Relaxed point defects in PdSeS (P212121)

Each is one defect in a periodic cell, named by the atoms that it adds and removes. Nearby atoms may have rearranged, and its site needn't be the most stable one. Unless it was free, the lattice is the bulk crystal's, which may come from another functional.

One Pd vacancy (Pd15S16Se16, charge -2), relaxed in r2SCAN+rVV10:
47
Lattice="5.6209 -5.7301 -7.6481 5.6209 5.7301 -7.6481 5.6209 -5.7301 7.6481" pbc="T T T"
Se 11.876 -2.078 -12.064
Se 9.024 -0.703 -10.533
Se 7.744 -3.533 -8.364
Se 13.393 -3.523 -8.379
Se 7.728 2.221 -8.372
S 6.101 -0.664 -8.267
S 11.782 -0.676 -8.348
S 6.127 5.058 -8.209
Pd 11.133 -2.828 -7.691
Pd 8.329 -0.045 -7.722
S 8.958 -2.192 -7.042
Se 10.575 0.654 -7.003
Se 10.587 -5.089 -6.937
Se 16.184 -5.075 -6.841
S 8.055 -5.006 -4.733
Se 11.928 -7.943 -4.538
Se 6.277 -2.247 -4.536
Se 11.941 -2.216 -4.527
S 7.893 0.687 -4.479
S 13.583 -5.127 -4.317
Pd 8.574 -2.905 -3.899
Pd 11.362 -5.692 -3.801
Pd 2.949 -2.936 -3.799
Pd 5.731 0.035 -3.828
Pd 2.901 2.812 -3.76
Se 9.046 -6.322 -3.267
S 5.12 -3.62 -3.241
S 10.726 -3.536 -3.197
S 5.121 2.196 -3.169
Se 3.503 -0.686 -3.116
Se 9.089 -0.645 -3.125
Se 7.792 -3.527 -0.751
S 6.164 -0.666 -0.688
Pd 5.517 -2.831 -0.114
Pd 11.127 -8.556 0.033
Pd 8.316 -5.773 0.027
Pd 8.334 -0.036 0.014
Pd 11.134 -2.823 0.092
Pd 2.694 -0.05 0.052
S 3.36 -2.216 0.603
S 8.94 -7.925 0.652
S 8.926 -2.191 0.662
Se 10.559 -5.08 0.784
S 7.91 -5.069 3.212
Pd 2.891 -2.889 3.744
Pd 5.727 -5.687 3.84
S 5.066 -3.526 4.424

One Se vacancy (Pd16S16Se15, charge -2), loosely relaxed in r2SCAN+rVV10:
47
Lattice="5.6209 -5.7301 -7.6481 5.6209 5.7301 -7.6481 5.6209 -5.7301 7.6481" pbc="T T T"
Se 11.871 -2.222 -12.174
Pd 8.537 -2.831 -11.437
Se 9.125 -0.565 -10.762
Se 13.4 -3.537 -8.426
Se 7.742 -3.546 -8.286
S 11.744 -0.708 -8.35
Se 7.721 2.16 -8.34
S 6.137 -0.7 -8.18
S 6.136 5.017 -8.198
Pd 11.129 -2.863 -7.719
Pd 8.333 -0.076 -7.583
Se 10.637 -5.14 -7.011
S 8.975 -2.229 -6.956
Se 16.148 -5.11 -6.878
Se 11.908 -7.911 -4.566
Se 11.916 -2.176 -4.568
S 13.527 -5.031 -4.47
S 7.868 -4.94 -4.494
S 7.835 0.593 -4.322
Pd 2.972 -2.866 -3.953
Pd 5.73 -5.65 -3.914
Pd 11.328 -5.65 -3.847
Pd 8.484 2.796 -3.804
S 5.307 -3.342 -3.595
Pd 8.435 -2.902 -3.569
S 10.69 -3.514 -3.254
Pd 5.816 0.076 -3.259
Se 9.07 -6.367 -3.21
S 5.041 2.29 -3.088
Se 3.469 -0.711 -3.027
Se 9.161 -0.632 -3.038
Se 7.796 -3.56 -0.876
S 6.147 -0.701 -0.9
Pd 5.513 -2.865 -0.244
Pd 8.318 -5.804 -0.059
Pd 8.321 -0.082 -0.095
Pd 2.719 -0.084 0.023
Pd 11.119 -8.586 0.07
Pd 11.122 -2.872 0.097
S 8.923 -7.948 0.64
S 3.391 -2.238 0.566
S 8.888 -2.236 0.594
Se 4.987 -5.075 0.661
Se 10.528 -5.119 0.817
S 7.973 -5.043 3.26
Pd 5.767 -5.657 3.833
S 5.096 -3.512 4.429

One Se vacancy (Pd16S16Se15, charge -4), loosely relaxed in r2SCAN+rVV10:
47
Lattice="5.6209 -5.7301 -7.6481 5.6209 5.7301 -7.6481 5.6209 -5.7301 7.6481" pbc="T T T"
Se 11.884 -2.188 -12.183
Se 9.118 -0.583 -10.826
Se 13.393 -3.516 -8.459
S 11.739 -0.669 -8.363
Se 7.71 2.23 -8.351
Se 7.725 -3.517 -8.315
S 6.117 -0.65 -8.18
S 6.139 5.06 -8.186
Pd 11.12 -2.821 -7.748
Pd 8.337 -5.766 -7.596
Pd 8.315 -0.027 -7.614
Se 10.63 -5.073 -6.968
S 8.962 -2.186 -6.997
Se 16.144 -5.069 -6.875
S 13.543 -5.076 -4.577
S 7.868 -4.902 -4.496
Se 11.857 -2.27 -4.498
S 7.781 0.551 -4.312
Pd 11.386 -5.73 -3.908
Pd 5.729 -5.621 -3.902
Pd 8.483 2.77 -3.866
Pd 2.913 2.867 -3.856
S 5.205 -3.347 -3.573
Se 9.092 -6.39 -3.261
Pd 8.674 -3.11 -3.22
Pd 5.771 0.079 -3.167
Se 3.438 -0.762 -3.061
Se 9.15 -0.728 -3.108
S 5.036 2.313 -3.113
S 10.971 -3.66 -2.959
Se 7.797 -3.528 -0.895
S 6.143 -0.674 -0.938
Pd 5.516 -2.824 -0.237
Pd 8.319 -0.061 -0.116
Pd 8.299 -5.767 -0.034
Pd 11.108 -8.546 0.068
Pd 11.111 -2.822 0.122
S 8.9 -7.931 0.638
Se 4.968 -5.04 0.648
S 3.403 -2.184 0.609
S 8.876 -2.199 0.632
Se 10.517 -5.081 0.839
Se 6.273 -2.261 3
S 7.963 -5.08 3.23
Pd 8.561 -8.631 3.606
Pd 5.739 -5.699 3.815
S 5.074 -3.551 4.385

One Se vacancy (Pd16S16Se15, charge -6), loosely relaxed in r2SCAN+rVV10:
47
Lattice="5.6209 -5.7301 -7.6481 5.6209 5.7301 -7.6481 5.6209 -5.7301 7.6481" pbc="T T T"
Se 11.913 -2.151 -12.199
Se 9.12 -0.553 -10.85
Se 13.389 -3.548 -8.551
Se 7.74 -3.535 -8.352
Se 7.682 2.228 -8.376
S 11.737 -0.669 -8.327
S 6.104 -0.648 -8.178
S 6.125 5.019 -8.135
Pd 11.111 -2.845 -7.794
Pd 8.333 -0.069 -7.694
Se 10.619 -5.094 -6.954
S 8.978 -2.19 -7.038
Se 16.116 -5.024 -6.832
Se 11.9 -7.974 -4.611
S 13.522 -5.046 -4.613
S 7.871 -4.88 -4.5
Se 11.862 -2.269 -4.491
S 7.775 0.564 -4.312
Pd 5.738 -5.597 -3.891
Pd 2.919 2.882 -3.857
Pd 11.402 -5.724 -3.837
Pd 8.477 2.79 -3.805
S 5.203 -3.322 -3.554
Se 9.075 -6.348 -3.217
Pd 8.707 -3.115 -3.2
Pd 5.767 0.07 -3.178
S 5.049 2.313 -3.165
Se 3.431 -0.732 -3.069
Se 9.143 -0.724 -3.109
S 11.007 -3.634 -2.906
Se 7.806 -3.534 -0.868
S 6.119 -0.686 -0.919
Pd 5.523 -2.848 -0.249
Pd 8.355 -0.09 -0.167
Pd 8.318 -5.788 -0.095
Pd 11.124 -8.562 -0.003
Pd 2.713 -0.064 0.014
Pd 11.086 -2.863 0.184
S 8.917 -7.961 0.546
S 3.411 -2.214 0.604
Se 4.914 -5.004 0.73
S 8.872 -2.195 0.664
Se 10.495 -5.12 0.945
S 7.948 -5.057 3.203
Pd 8.564 -8.608 3.602
Pd 5.747 -5.698 3.832
S 5.073 -3.551 4.404

One Se vacancy (Pd16S16Se15, charge -3, atomic moments summing to 0.8 μB), loosely relaxed in r2SCAN+rVV10:
47
Lattice="5.6209 -5.7301 -7.6481 5.6209 5.7301 -7.6481 5.6209 -5.7301 7.6481" pbc="T T T"
Se 11.874 -2.183 -12.173
Pd 8.536 -2.835 -11.462
Se 9.116 -0.566 -10.776
Se 13.39 -3.545 -8.438
S 11.737 -0.712 -8.354
Se 7.741 -3.543 -8.288
Se 7.721 2.175 -8.341
S 6.135 -0.697 -8.179
S 6.141 5.027 -8.195
Pd 11.123 -2.863 -7.717
Pd 8.333 -0.072 -7.594
Se 10.638 -5.131 -6.98
S 8.97 -2.224 -6.951
Se 16.146 -5.109 -6.875
Se 11.905 -7.928 -4.604
S 13.536 -5.038 -4.504
S 7.861 -4.926 -4.494
Se 11.89 -2.205 -4.544
S 7.812 0.584 -4.322
Pd 2.946 -2.868 -3.968
Pd 11.36 -5.674 -3.859
Pd 5.726 -5.617 -3.871
Pd 8.48 2.796 -3.833
S 5.241 -3.329 -3.546
Pd 8.509 -2.955 -3.432
Se 9.081 -6.372 -3.229
Pd 5.804 0.087 -3.201
S 10.807 -3.561 -3.121
Se 9.17 -0.635 -3.06
S 5.041 2.313 -3.102
Se 3.454 -0.713 -3.043
Se 7.8 -3.556 -0.91
S 6.144 -0.697 -0.93
Pd 5.512 -2.863 -0.273
Pd 8.315 -5.803 -0.078
Pd 8.32 -0.09 -0.113
Pd 2.726 -0.076 0.03
Pd 11.112 -8.586 0.066
Pd 11.115 -2.865 0.082
S 8.914 -7.952 0.628
S 3.403 -2.229 0.574
S 8.882 -2.238 0.593
Se 4.984 -5.068 0.652
Se 10.523 -5.112 0.815
S 7.978 -5.045 3.235
Pd 5.764 -5.655 3.823
S 5.087 -3.514 4.401

One S vacancy (Pd16S15Se16, charge -2), relaxed in r2SCAN+rVV10:
47
Lattice="5.6209 -5.7301 -7.6481 5.6209 5.7301 -7.6481 5.6209 -5.7301 7.6481" pbc="T T T"
Se 11.888 -2.18 -12.173
Se 9.024 -0.63 -10.822
Se 13.392 -3.611 -8.416
Se 7.797 -3.527 -8.393
S 6.183 -0.684 -8.274
S 11.746 -0.653 -8.288
S 6.181 5.053 -8.269
Se 7.861 2.189 -8.22
Pd 11.183 -2.854 -7.795
Se 10.951 -5.343 -7.485
Pd 8.368 -0.13 -7.535
Pd 13.894 -5.749 -7.435
Se 16.21 -5.068 -6.955
S 9.016 -2.313 -7.002
Se 10.578 0.542 -6.814
Se 11.853 -7.899 -4.708
S 13.503 -5.024 -4.578
Se 11.854 -2.188 -4.602
Se 6.258 -2.174 -4.481
S 7.878 -5.031 -4.435
S 7.863 0.683 -4.371
Pd 11.319 -5.653 -3.913
Pd 2.872 -2.88 -3.891
Pd 8.511 -8.609 -3.802
Pd 5.694 -5.656 -3.788
Pd 8.512 -2.88 -3.785
Pd 5.677 0.068 -3.739
S 5.036 -3.512 -3.162
S 10.715 -3.514 -3.201
S 5.026 2.237 -3.19
Se 9.106 -6.354 -3.114
Se 3.408 -0.641 -3.089
Se 9.09 -0.638 -3.041
Se 7.672 -3.416 -0.621
Pd 2.81 -0.11 -0.178
Pd 11.146 -8.567 -0.042
Pd 8.293 -5.724 -0.007
Pd 11.193 -2.825 0.005
S 8.953 -7.912 0.529
Pd 5.563 -2.845 0.506
S 9.013 -2.196 0.65
Se 10.578 -5.076 0.681
S 3.358 -2.114 0.77
S 7.885 -5.051 3.131
Pd 8.493 -2.878 3.698
Pd 5.688 -5.662 3.786
S 5.104 -3.498 4.421

One S vacancy (Pd16S15Se16, charge -4), relaxed in r2SCAN+rVV10:
47
Lattice="5.6209 -5.7301 -7.6481 5.6209 5.7301 -7.6481 5.6209 -5.7301 7.6481" pbc="T T T"
Se 11.9 -2.191 -12.129
Se 8.984 -0.622 -10.816
Se 7.849 -3.519 -8.463
S 6.192 -0.652 -8.354
Se 13.388 -3.711 -8.346
Se 7.864 2.208 -8.302
S 6.137 5.084 -8.304
S 11.784 -0.742 -8.232
Pd 11.2 -2.941 -7.659
Pd 8.383 -0.107 -7.614
Se 10.789 -5.408 -7.393
Pd 14.062 -5.643 -7.001
S 9.005 -2.3 -7.017
Se 10.586 0.592 -6.907
Se 5.248 -4.992 -6.764
S 13.486 -5.057 -4.711
Se 11.8 -2.19 -4.686
Se 6.263 -2.192 -4.48
S 7.861 -5.052 -4.386
S 7.862 0.679 -4.332
Pd 11.301 -5.656 -3.983
Pd 5.661 -5.665 -3.768
Pd 8.514 -8.622 -3.726
Pd 8.501 -2.882 -3.748
Pd 5.665 0.06 -3.741
S 4.979 -3.516 -3.196
S 10.719 -3.521 -3.231
Se 3.377 -0.655 -3.164
S 5.003 2.222 -3.193
Se 9.128 -6.366 -3.058
Se 9.092 -0.644 -2.996
Se 7.655 -3.399 -0.572
Pd 2.762 -0.095 -0.205
Pd 11.224 -8.54 -0.104
Pd 11.171 -2.815 -0.063
Pd 8.313 -5.745 -0.019
S 9.01 -7.934 0.508
Pd 5.502 -2.731 0.482
Se 10.597 -5.07 0.639
S 9.044 -2.155 0.65
S 3.277 -2.105 0.76
Se 6.206 -2.177 2.898
S 7.866 -5.043 3.075
Pd 8.462 -8.619 3.633
Pd 8.483 -2.868 3.649
Pd 5.68 -5.678 3.775
S 5.117 -3.519 4.451

One S vacancy (Pd16S15Se16, charge -3, atomic moments summing to 0.8 μB), relaxed in r2SCAN+rVV10:
47
Lattice="5.6209 -5.7301 -7.6481 5.6209 5.7301 -7.6481 5.6209 -5.7301 7.6481" pbc="T T T"
Se 11.899 -2.184 -12.151
Se 9.001 -0.615 -10.85
Se 13.394 -3.65 -8.383
Se 7.818 -3.533 -8.421
S 6.188 -0.684 -8.317
S 11.772 -0.703 -8.253
Se 7.876 2.189 -8.28
S 6.157 5.063 -8.283
Pd 11.189 -2.903 -7.73
Pd 8.378 -0.126 -7.585
Se 10.849 -5.38 -7.449
Pd 13.962 -5.737 -7.273
S 9.012 -2.311 -7.014
Se 5.086 -5.041 -6.853
Se 10.579 0.559 -6.857
Se 11.831 -7.896 -4.739
S 13.49 -5.028 -4.651
Se 11.826 -2.181 -4.632
Se 6.266 -2.163 -4.47
S 7.875 -5.029 -4.407
S 7.857 0.687 -4.326
Pd 11.305 -5.646 -3.958
Pd 5.676 -5.648 -3.808
Pd 8.51 -2.871 -3.753
Pd 8.514 -8.609 -3.75
Pd 5.664 0.075 -3.72
S 5.01 -3.506 -3.185
S 10.72 -3.512 -3.205
S 5.006 2.245 -3.188
Se 9.117 -6.351 -3.086
Se 3.383 -0.636 -3.119
Se 9.093 -0.632 -2.995
Se 7.671 -3.418 -0.603
Pd 2.778 -0.11 -0.178
Pd 11.188 -8.561 -0.051
Pd 8.31 -5.74 0.002
Pd 11.193 -2.838 -0.043
S 8.982 -7.927 0.539
Pd 5.548 -2.795 0.495
S 9.045 -2.206 0.646
Se 10.601 -5.083 0.66
S 3.322 -2.122 0.758
S 7.871 -5.04 3.097
Pd 8.481 -8.603 3.692
Pd 8.485 -2.865 3.653
Pd 5.681 -5.663 3.788
S 5.115 -3.5 4.443

One interstitial Pd atom (Pd17S16Se16, charge -2), loosely relaxed in r2SCAN+rVV10:
49
Lattice="5.6209 -5.7301 -7.6481 5.6209 5.7301 -7.6481 5.6209 -5.7301 7.6481" pbc="T T T"
Pd 11.349 -0.116 -11.479
Pd 8.49 2.664 -11.423
Se 9.064 -0.799 -10.844
S 11.88 -0.694 -8.614
Se 7.82 -3.362 -8.462
Se 7.764 2.339 -8.473
Se 13.401 -3.503 -8.414
Pd 11.163 -2.764 -7.793
Pd 8.319 0.077 -7.76
S 9.021 -2.038 -7.103
Se 10.528 -4.965 -6.956
Se 10.112 1.114 -6.512
Se 6.295 3.373 -4.572
S 7.904 -5.193 -4.478
S 13.483 -5.168 -4.512
Se 6.269 -2.342 -4.544
Se 11.881 -2.323 -4.503
S 7.847 0.53 -4.361
Pd 11.326 -5.811 -3.776
Pd 8.494 -3.053 -3.767
Pd 5.701 -0.12 -3.718
Pd 8.489 2.683 -3.712
Pd 11.345 -0.117 -3.533
S 5.034 2.068 -3.254
S 5.094 -3.693 -3.202
Se 9.077 -6.5 -3.081
S 10.656 -3.696 -3.071
Se 3.447 -0.805 -3.074
Se 9.018 -0.802 -3.009
S 11.779 -6.337 -0.783
S 11.74 -0.574 -0.769
Se 7.618 -3.471 -0.741
S 6.136 -0.561 -0.649
Pd 8.409 -5.72 -0.25
Pd 11.089 -2.75 -0.21
Pd 2.699 0.084 -0.151
Pd 11.148 -8.491 -0.145
Pd 5.405 -2.652 0.035
Pd 8.33 0.002 -0.014
S 8.993 -7.862 0.524
Se 10.594 -5.015 0.585
S 8.933 -2.182 0.567
S 3.222 -2.035 0.609
Se 10.594 -10.736 0.663
Pd 6.345 -6.138 1.48
S 7.829 -5.224 3.132
Se 6.201 -2.35 3.122
Pd 8.477 -3.051 3.719
S 5.091 -3.627 4.608

One interstitial Pd atom (Pd17S16Se16, charge -4), relaxed in r2SCAN+rVV10:
49
Lattice="5.6209 -5.7301 -7.6481 5.6209 5.7301 -7.6481 5.6209 -5.7301 7.6481" pbc="T T T"
Se 11.871 -2.307 -12.178
Pd 8.571 2.697 -11.447
Se 9.105 -0.772 -10.735
Se 7.853 -3.515 -8.457
Se 13.454 -3.36 -8.457
Se 7.615 2.278 -8.386
S 11.82 -0.598 -8.304
Pd 8.435 0.034 -7.912
Pd 13.952 -5.637 -7.748
Pd 11.204 -2.757 -7.67
Pd 8.363 -5.727 -7.616
S 9.009 -2.124 -7.134
Se 10.61 -5.003 -6.886
Pd 6.413 -0.514 -6.194
Se 11.946 -2.303 -4.569
S 13.591 -5.194 -4.51
S 7.841 -5.059 -4.459
Se 6.337 -2.252 -4.452
S 7.878 0.559 -4.5
Pd 11.382 -5.8 -3.869
Pd 8.531 2.738 -3.947
Pd 8.562 -2.981 -3.757
Pd 2.918 2.703 -3.791
Pd 5.705 -5.798 -3.73
Pd 5.771 -0.023 -3.562
Se 9.099 -6.452 -3.218
S 10.775 -3.643 -3.209
Se 3.495 -0.808 -3.011
Se 9.121 -0.736 -3.033
S 5.119 2.168 -3.032
S 4.81 -3.911 -2.668
S 11.926 -6.41 -1.037
Se 7.764 -3.383 -0.786
S 6.128 -0.562 -0.689
S 0.555 -0.55 -0.64
Pd 11.236 -8.481 -0.196
Pd 5.486 -2.736 -0.12
Pd 8.36 -5.627 -0.044
Pd 11.071 -2.623 0.083
S 9.089 -7.766 0.512
S 3.308 -2.189 0.606
S 8.87 -2.029 0.64
Se 10.576 -10.664 0.68
Se 4.975 -5.018 0.686
Se 10.233 -4.628 1.135
Se 6.316 -2.34 3.102
S 7.914 -5.209 3.29
Pd 5.758 -5.813 3.93
S 5.063 -3.639 4.452

One interstitial Pd atom (Pd17S16Se16, charge -1, atomic moments summing to 0.8 μB), loosely relaxed in r2SCAN+rVV10:
49
Lattice="5.6209 -5.7301 -7.6481 5.6209 5.7301 -7.6481 5.6209 -5.7301 7.6481" pbc="T T T"
Pd 11.341 -0.105 -11.515
Pd 8.511 2.672 -11.436
Se 9.08 -0.791 -10.822
S 11.841 -0.67 -8.557
Se 7.75 2.335 -8.462
Se 13.407 -3.51 -8.425
Se 7.789 -3.376 -8.443
Pd 11.162 -2.77 -7.814
Pd 8.298 0.075 -7.752
Pd 13.936 -5.729 -7.64
S 9.013 -2.047 -7.116
Se 10.528 -4.966 -6.97
Se 10.13 1.086 -6.55
Se 6.272 -2.33 -4.571
Se 6.292 3.374 -4.584
S 7.898 -5.191 -4.507
S 13.49 -5.174 -4.487
Se 11.881 -2.334 -4.439
S 7.861 0.531 -4.374
Pd 2.882 2.685 -3.899
Pd 11.321 -5.824 -3.795
Pd 8.506 -3.052 -3.826
Pd 5.704 -0.104 -3.768
Pd 8.507 2.69 -3.774
Pd 11.341 -0.108 -3.542
S 5.107 -3.679 -3.219
S 5.061 2.072 -3.236
Se 9.069 -6.501 -3.12
S 10.652 -3.707 -3.091
Se 3.472 -0.801 -3.07
Se 9.014 -0.81 -3.016
S 11.755 -6.342 -0.758
Se 7.64 -3.458 -0.751
S 11.73 -0.57 -0.757
S 6.129 -0.573 -0.651
Pd 8.399 -5.724 -0.253
Pd 11.097 -2.741 -0.161
Pd 11.143 -8.488 -0.076
Pd 2.677 0.085 -0.115
Pd 5.413 -2.671 0.03
S 8.968 -7.857 0.53
Se 10.583 -5.007 0.602
S 8.925 -2.181 0.581
S 3.229 -2.03 0.597
Se 10.582 -10.747 0.675
Pd 6.339 -6.158 1.472
Se 6.232 -2.352 3.129
S 7.857 -5.215 3.18
S 5.089 -3.619 4.585

One interstitial Se atom (Pd16S16Se17, charge +2), relaxed in r2SCAN+rVV10:
49
Lattice="5.6209 -5.7301 -7.6481 5.6209 5.7301 -7.6481 5.6209 -5.7301 7.6481" pbc="T T T"
Se 11.849 -2.215 -12.165
Pd 8.438 2.801 -11.45
Pd 11.231 -0.008 -11.32
Se 8.946 -0.665 -10.829
Se 7.739 -3.453 -8.807
Se 13.537 -3.492 -8.404
S 6.159 -0.567 -8.325
Se 7.797 2.259 -8.338
S 6.138 5.075 -8.334
Pd 11.252 -2.812 -7.889
Pd 8.365 -0.003 -7.694
Pd 5.577 2.942 -7.571
S 9.033 -2.202 -7.473
Se 10.735 -5.09 -7.169
Se 5.043 0.668 -6.836
Se 8.305 -4.186 -5.886
Se 11.857 -7.959 -4.67
S 13.467 -5.048 -4.571
Se 11.816 -2.263 -4.58
S 7.814 0.605 -4.452
Se 6.22 -2.238 -4.291
Pd 11.311 -5.722 -3.857
S 7.784 -5.101 -3.879
Pd 8.477 2.763 -3.871
Pd 5.653 0.021 -3.663
Pd 8.481 -2.9 -3.459
S 5.039 2.201 -3.168
S 10.759 -3.565 -3.096
Se 9.097 -0.607 -3.073
Se 9.206 -6.569 -2.986
S 4.951 -3.575 -3.023
Se 3.376 -0.678 -3.011
S 6.326 -0.734 -0.815
S 6.252 -6.351 -0.671
Se 7.881 -3.528 -0.619
Pd 2.795 0.001 -0.297
Pd 11.186 -8.492 -0.169
Pd 5.604 -2.823 -0.069
Pd 8.437 -0.035 -0.044
Pd 8.412 -5.771 0.116
S 3.428 -2.124 0.571
Se 10.656 -10.731 0.677
S 9.059 -7.933 0.675
Se 4.996 -5.079 0.686
S 9.028 -2.146 0.72
S 7.889 -5.134 3.176
Pd 5.687 -5.73 3.745
Pd 8.461 -2.943 3.754
S 5.071 -3.573 4.34

One interstitial Se atom (Pd16S16Se17, charge -2), loosely relaxed in r2SCAN+rVV10:
49
Lattice="5.6209 -5.7301 -7.6481 5.6209 5.7301 -7.6481 5.6209 -5.7301 7.6481" pbc="T T T"
Se 11.914 -1.904 -12.097
Se 8.844 -0.525 -10.779
Se 7.793 -3.485 -8.613
Se 7.774 2.043 -8.494
Se 13.428 -3.597 -8.291
S 11.846 -0.795 -8.199
S 6.241 -0.743 -8.236
Pd 11.152 -2.943 -7.583
Pd 8.396 -0.141 -7.579
Se 10.515 -5.232 -7.044
Se 16.301 -5.162 -6.974
S 8.934 -2.348 -7.029
Se 7.936 -5.336 -5.679
Se 11.799 -7.831 -4.687
S 13.424 -4.935 -4.626
Se 11.724 -2.12 -4.624
Se 6.214 -2.06 -4.493
S 7.816 0.881 -4.514
Pd 14.062 -8.499 -3.951
Pd 11.25 -5.56 -3.92
Pd 5.633 0.219 -3.879
Pd 8.499 -8.497 -3.752
Pd 8.402 -2.64 -3.598
Pd 5.497 -5.458 -3.508
S 7.677 -4.804 -3.513
Se 3.377 -0.513 -3.26
S 10.641 -3.445 -3.172
S 5.001 2.367 -3.239
S 4.892 -3.282 -3.145
Se 9.042 -0.365 -3.093
Se 9.461 -6.566 -2.594
S 11.706 -0.752 -0.849
S 6.303 -0.748 -0.765
Se 7.903 -3.627 -0.666
Pd 2.763 -0.135 -0.568
Pd 5.612 -2.912 -0.22
Pd 11.178 -8.64 -0.078
Pd 11.2 -2.901 -0.063
Pd 8.423 -0.14 0.003
Pd 8.412 -5.879 0.108
S 3.412 -2.246 0.273
S 9.038 -8.037 0.716
Se 5.012 -5.096 0.681
S 9.059 -2.25 0.7
Se 10.671 -5.129 0.77
S 7.806 -4.913 3.033
Pd 8.38 -8.5 3.669
Pd 5.647 -5.569 3.727
S 5.077 -3.406 4.411

One interstitial Se atom (Pd16S16Se17, charge -4), loosely relaxed in r2SCAN+rVV10:
49
Lattice="5.6209 -5.7301 -7.6481 5.6209 5.7301 -7.6481 5.6209 -5.7301 7.6481" pbc="T T T"
Se 11.897 -1.963 -12.104
Se 8.827 -0.607 -10.769
Se 7.642 -3.509 -8.559
Se 7.806 2.016 -8.53
Se 13.465 -3.496 -8.333
S 6.228 -0.69 -8.172
S 11.845 -0.71 -8.244
Pd 11.152 -2.875 -7.73
Pd 8.39 -0.122 -7.544
Se 10.538 -5.174 -7.193
S 8.924 -2.366 -7.079
Se 16.127 -4.997 -6.722
Se 7.74 -5.453 -5.678
Se 11.731 -2.235 -4.709
S 13.415 -5.036 -4.639
Se 6.2 -2.157 -4.52
S 7.83 0.774 -4.541
Pd 11.254 -5.663 -3.967
Pd 14.011 -2.867 -4.025
Pd 5.634 0.127 -3.938
Pd 8.498 -8.594 -3.815
Pd 8.382 -2.725 -3.621
S 7.663 -4.879 -3.508
Pd 5.476 -5.516 -3.435
S 10.634 -3.552 -3.267
Se 3.413 -0.607 -3.304
S 5.009 2.259 -3.219
S 4.876 -3.329 -3.108
Se 9.069 -0.448 -3.089
Se 9.478 -6.693 -2.644
S 11.957 -0.994 -1.371
S 6.245 -0.705 -0.825
Se 7.916 -3.509 -0.659
Pd 2.727 -0.113 -0.555
Pd 5.604 -2.853 -0.163
Pd 11.25 -2.879 -0.184
Pd 8.385 -0.032 -0.043
Pd 11.126 -8.546 0.087
Pd 8.403 -5.785 0.092
S 3.38 -2.251 0.279
S 9.158 -2.111 0.603
Se 5.013 -5.072 0.699
S 8.975 -7.934 0.755
Se 10.647 -5.035 0.794
Se 6.224 -2.192 2.916
S 7.839 -4.996 3.008
Pd 5.681 -5.682 3.697
Pd 8.462 -2.86 3.701
S 5.086 -3.501 4.332

One interstitial Se atom (Pd16S16Se17, charge +1, atomic moments summing to 0.8 μB), loosely relaxed in r2SCAN+rVV10:
49
Lattice="5.6209 -5.7301 -7.6481 5.6209 5.7301 -7.6481 5.6209 -5.7301 7.6481" pbc="T T T"
Se 11.865 -2.19 -12.153
Pd 11.224 -0.001 -11.269
Se 8.933 -0.67 -10.843
Se 7.742 -3.458 -8.756
Se 13.543 -3.494 -8.388
Se 7.782 2.254 -8.381
S 6.162 -0.596 -8.316
Pd 11.254 -2.799 -7.881
Pd 8.374 -0.004 -7.75
Pd 5.575 2.938 -7.582
S 9.038 -2.194 -7.423
Se 10.704 -5.074 -7.196
Se 5.063 0.67 -6.837
Se 8.244 -4.344 -5.789
S 13.455 -5.059 -4.595
Se 11.799 -2.266 -4.617
S 7.829 0.61 -4.458
Se 6.25 -2.238 -4.268
Pd 11.309 -5.719 -3.852
Pd 14.064 -2.93 -3.884
S 7.783 -5.082 -3.756
Pd 8.483 2.769 -3.848
Pd 5.653 0.026 -3.697
Pd 8.505 -2.882 -3.398
S 5.026 2.198 -3.207
S 10.782 -3.554 -3.088
Se 3.368 -0.679 -3.095
Se 9.117 -0.593 -3.068
S 4.929 -3.557 -3.033
Se 9.225 -6.579 -2.938
S 6.334 -0.715 -0.816
S 6.271 -6.344 -0.656
S 11.732 -0.66 -0.715
Se 7.891 -3.522 -0.595
Pd 2.776 -0.018 -0.34
Pd 11.195 -8.507 -0.114
Pd 5.611 -2.808 -0.083
Pd 8.434 -0.032 -0.01
Pd 8.414 -5.764 0.159
S 3.418 -2.12 0.514
Se 10.664 -10.752 0.691
S 9.059 -7.933 0.698
Se 4.982 -5.057 0.656
S 9.035 -2.142 0.742
Se 6.222 -2.219 2.961
S 7.885 -5.114 3.101
Pd 5.693 -5.727 3.71
Pd 8.466 -2.935 3.704
S 5.084 -3.575 4.333

One interstitial Se atom (Pd16S16Se17, charge -1, atomic moments summing to 0.8 μB), relaxed in r2SCAN+rVV10:
49
Lattice="5.6209 -5.7301 -7.6481 5.6209 5.7301 -7.6481 5.6209 -5.7301 7.6481" pbc="T T T"
Se 11.917 -1.939 -12.115
Se 8.893 -0.536 -10.795
Se 7.754 -3.484 -8.641
Se 7.733 2.064 -8.498
Se 13.403 -3.582 -8.33
S 6.161 -0.729 -8.268
S 11.817 -0.769 -8.179
Pd 8.35 -0.144 -7.671
Pd 11.122 -2.932 -7.637
Se 10.497 -5.217 -7.08
S 8.907 -2.335 -7.083
Se 16.249 -5.151 -7.01
Se 10.558 0.623 -6.953
Se 7.91 -5.285 -5.737
Se 11.829 -7.803 -4.67
S 13.457 -4.934 -4.615
Se 11.785 -2.1 -4.626
Se 6.275 -2.101 -4.454
S 7.852 0.87 -4.486
Pd 11.302 -5.556 -3.871
Pd 8.501 -8.482 -3.756
Pd 5.69 0.19 -3.822
Pd 5.569 -5.537 -3.461
S 7.77 -4.864 -3.507
Pd 8.508 -2.682 -3.55
Se 3.412 -0.531 -3.229
S 5.026 2.34 -3.229
S 10.739 -3.408 -3.144
S 4.945 -3.327 -3.125
Se 9.093 -0.389 -3.098
Se 9.317 -6.414 -2.727
S 6.258 -0.763 -0.774
S 11.668 -0.761 -0.847
Se 7.856 -3.623 -0.598
Pd 2.726 -0.137 -0.573
Pd 5.559 -2.913 -0.172
Pd 11.143 -8.626 -0.106
Pd 11.162 -2.901 -0.032
Pd 8.386 -0.133 -0.047
Pd 8.369 -5.872 0.177
S 3.365 -2.248 0.304
S 9.011 -8.045 0.709
S 9.026 -2.224 0.715
Se 10.65 -5.137 0.798
S 7.863 -4.93 3.043
Pd 8.443 -8.505 3.678
Pd 5.693 -5.548 3.727
Pd 8.469 -2.775 3.694
S 5.101 -3.411 4.391
